Relaxed crystal structures

TbMgB5O10 (P21/c), relaxed in r2SCAN:
{"group": "P2_1/c", "cell": {"a": 8.551, "b": 7.576, "c": 12.286, "beta": 130.54}, "sites": [["Tb", "4e", 0.053, 0.1878, 0.2381], ["Mg", "4e", 0.4739, 0.591, 0.8725], ["B", "4e", 0.0884, 0.6727, 0.6059], ["B", "4e", 0.1537, 0.5988, 0.9964], ["B", "4e", 0.2766, 0.0314, 0.054], ["B", "4e", 0.3433, 0.577, 0.2594], ["B", "4e", 0.4772, 0.1891, 0.9116], ["O", "4e", 0.0253, 0.7278, 0.9812], ["O", "4e", 0.0917, 0.106, 0.9161], ["O", "4e", 0.1166, 0.5482, 0.8767], ["O", "4e", 0.1979, 0.7114, 0.2328], ["O", "4e", 0.2336, 0.5272, 0.6478], ["O", "4e", 0.3139, 0.5343, 0.1288], ["O", "4e", 0.3133, 0.0885, 0.8045], ["O", "4e", 0.3264, 0.6277, 0.5088], ["O", "4e", 0.4227, 0.1495, 0.4267], ["O", "4e", 0.451, 0.1509, 0.1326]]}

TbBO3 (C2/c), relaxed in r2SCAN:
{"group": "C2/c", "cell": {"a": 11.372, "b": 6.575, "c": 9.591, "beta": 112.89}, "sites": [["Tb", "4c", 0.25, 0.25, 0], ["Tb", "8f", 0.0856, 0.2561, 0.4993], ["B", "8f", 0.1193, 0.037, 0.2469], ["B", "4e", 0, 0.6774, 0.25], ["O", "8f", 0.1257, 0.0915, 0.104], ["O", "8f", 0.2216, 0.0917, 0.388], ["O", "8f", 0.0481, 0.5676, 0.3912], ["O", "8f", 0.3927, 0.3093, 0.2521], ["O", "4e", 0, 0.1329, 0.25]]}

TbBO3 (R-3c), relaxed in r2SCAN:
{"group": "R-3c", "cell": {"a": 4.993, "c": 16.752}, "sites": [["Tb", "6b", 0, 0, 0], ["B", "6a", 0, 0, 0.25], ["O", "18e", 0.276, 0, 0.25]]}

TbB3O6 (C2/c), relaxed in r2SCAN:
{"group": "I2/a", "cell": {"a": 7.791, "b": 7.991, "c": 6.177, "beta": 93.84}, "sites": [["Tb", "4e", 0.25, 0.048, 0], ["B", "4e", 0.25, 0.47, 0], ["B", "8f", 0.975, 0.3134, 0.8852], ["O", "8f", 0.1455, 0.3593, 0.851], ["O", "8f", 0.8511, 0.4366, 0.8541], ["O", "8f", 0.9504, 0.1561, 0.9445]]}

LaB3O6 (C2/c), relaxed in r2SCAN:
{"group": "I2/a", "cell": {"a": 7.948, "b": 8.178, "c": 6.514, "beta": 93.74}, "sites": [["La", "4e", 0.25, 0.0506, 0], ["B", "4e", 0.25, 0.4717, 0], ["B", "8f", 0.9764, 0.3196, 0.8964], ["O", "8f", 0.1438, 0.3642, 0.8601], ["O", "8f", 0.8529, 0.4376, 0.8635], ["O", "8f", 0.9513, 0.1662, 0.9554]]}

TbB3O6 (C2/c), relaxed in r2SCAN:
{"group": "C2/c", "cell": {"a": 9.613, "b": 7.991, "c": 6.178, "beta": 126.04}, "sites": [["Tb", "4e", 0, 0.2019, 0.25], ["B", "4e", 0, 0.7799, 0.25], ["B", "8f", 0.2249, 0.4367, 0.0897], ["O", "8f", 0.1011, 0.3134, 0.997], ["O", "8f", 0.1045, 0.1093, 0.7055], ["O", "8f", 0.2004, 0.4061, 0.5059]]}

TmB3O6 (Ibam), relaxed in r2SCAN:
{"group": "Ibam", "cell": {"a": 5.953, "b": 8.302, "c": 7.674}, "sites": [["Tm", "4a", 0, 0, 0.25], ["B", "4b", 0.5, 0, 0.25], ["B", "8j", 0.1241, 0.312, 0], ["O", "8j", 0.0701, 0.1561, 0], ["O", "16k", 0.1567, 0.3986, 0.153]]}

TbB3O6 (Ibam), relaxed in r2SCAN:
{"group": "Ibam", "cell": {"a": 6.076, "b": 8.336, "c": 7.776}, "sites": [["Tb", "4a", 0, 0, 0.25], ["B", "4b", 0.5, 0, 0.25], ["B", "8j", 0.1193, 0.3146, 0], ["O", "8j", 0.0662, 0.1593, 0], ["O", "16k", 0.1524, 0.3999, 0.1517]]}

Mg2B2O5 (P-1), relaxed in r2SCAN:
{"group": "P-1", "cell": {"a": 3.111, "b": 6.16, "c": 9.204, "alpha": 104.42, "beta": 90.29, "gamma": 92.12}, "sites": [["Mg", "2i", 0.7314, 0.2099, 0.3544], ["Mg", "2i", 0.2345, 0.3729, 0.1027], ["B", "2i", 0.6998, 0.6817, 0.3569], ["B", "2i", 0.3358, 0.8796, 0.1691], ["O", "2i", 0.2646, 0.6958, 0.0534], ["O", "2i", 0.223, 0.0932, 0.1803], ["O", "2i", 0.7425, 0.4776, 0.2583], ["O", "2i", 0.5631, 0.8618, 0.3002], ["O", "2i", 0.7703, 0.7247, 0.5053]]}

TbB3O6 (Pca21), relaxed in r2SCAN:
{"group": "Pca2_1", "cell": {"a": 18.203, "b": 4.385, "c": 4.234}, "sites": [["Tb", "4a", 0.1638, 0.3075, 0.05], ["B", "4a", -0.0016, 0.3237, 0.4658], ["B", "4a", 0.0741, 0.8272, 0.492], ["B", "4a", 0.2127, 0.8497, 0.5332], ["O", "4a", 0.9848, 0.3654, 0.8242], ["O", "4a", 0.0627, 0.1438, 0.4059], ["O", "4a", 0.0693, 0.7716, -0.1706], ["O", "4a", 0.1457, 0.729, 0.3835], ["O", "4a", 0.2223, 0.7384, 0.8553], ["O", "4a", 0.2096, 0.1786, 0.5369]]}

TbB3O6 (C2), relaxed in r2SCAN:
{"group": "C2", "cell": {"a": 6.203, "b": 5.918, "c": 6.572, "beta": 104.22}, "sites": [["Tb", "2b", 0, 0.66, 0.5], ["B", "2a", 0, -0.1199, 0], ["B", "4c", 0.7267, 0.0504, 0.1927], ["O", "4c", 0.8229, 0.0209, 0.0336], ["O", "4c", 0.0859, 0.7361, 0.1866], ["O", "4c", 0.745, 0.9242, 0.3722]]}

TbB3O6 (P1), relaxed in r2SCAN:
{"group": "P1", "cell": {"a": 4.231, "b": 4.371, "c": 6.422, "alpha": 94.18, "beta": 106.48, "gamma": 88.6}, "sites": [["Tb", "1a", 0.34, 0.66, 0.5], ["B", "1a", -0.0028, 0.7643, -0.0727], ["B", "1a", 0.5866, 0.6943, 0.1345], ["B", "1a", 0.1117, 0.2469, 0.7427], ["O", "1a", 0.6689, 0.7148, -0.0534], ["O", "1a", 0.0206, 0.0795, 0.8817], ["O", "1a", 0.2533, 0.6962, 0.1264], ["O", "1a", 0.0294, 0.56, 0.7412], ["O", "1a", 0.784, 0.6685, 0.3386], ["O", "1a", 0.2759, 0.1576, 0.5919]]}

TbB3O6 (Pbcn), relaxed in r2SCAN:
{"group": "Pbcn", "cell": {"a": 8.267, "b": 6.089, "c": 7.761}, "sites": [["Tb", "4c", 0, 0.0091, 0.25], ["B", "4c", 0, 0.5118, 0.25], ["B", "8d", 0.184, 0.3828, 0.5061], ["O", "8d", 0.0811, 0.3586, 0.3663], ["O", "8d", 0.1162, 0.3397, 0.6678], ["O", "8d", 0.1607, 0.0606, 0.9933]]}
